Relaxed surfaces of CrNb2Se4 (C2/m)

Miller indices refer to the conventional cell with roughly a = 13.7 Å, b = 3.5 Å, c = 6.3 Å, beta = 115.3°. A slab's termination, or an adsorbate's site, needn't be the most stable one. Unless it was free, the lattice is the bulk crystal's, which may come from another functional.

A (20-1) slab (4 Cr, 8 Nb and 16 Se atoms), relaxed in r2SCAN+rVV10:
28
Lattice="3.5008 0 0 0 14.1387 0 0 0 23.579" pbc="T T F"
Se 0 2.963 7.388
Se 1.75 10.032 7.388
Se 1.75 6.257 7.535
Se 0 13.327 7.535
Nb 1.75 1.019 8.038
Nb 0 8.089 8.038
Cr 1.75 3.998 9
Cr 0 11.067 9
Nb 1.75 7.031 10.063
Nb 0 14.1 10.063
Se 1.75 1.798 10.433
Se 0 8.868 10.433
Se 0 5.023 10.629
Se 1.75 12.093 10.629
Se 1.75 6.996 12.95
Se 0 14.065 12.95
Se 1.75 3.152 13.146
Se 0 10.221 13.146
Nb 0 4.989 13.516
Nb 1.75 12.058 13.516
Cr 1.75 0.952 14.579
Cr 0 8.022 14.579
Nb 1.75 3.931 15.541
Nb 0 11 15.541
Se 0 5.762 16.044
Se 1.75 12.832 16.044
Se 0 1.987 16.191
Se 1.75 9.057 16.191
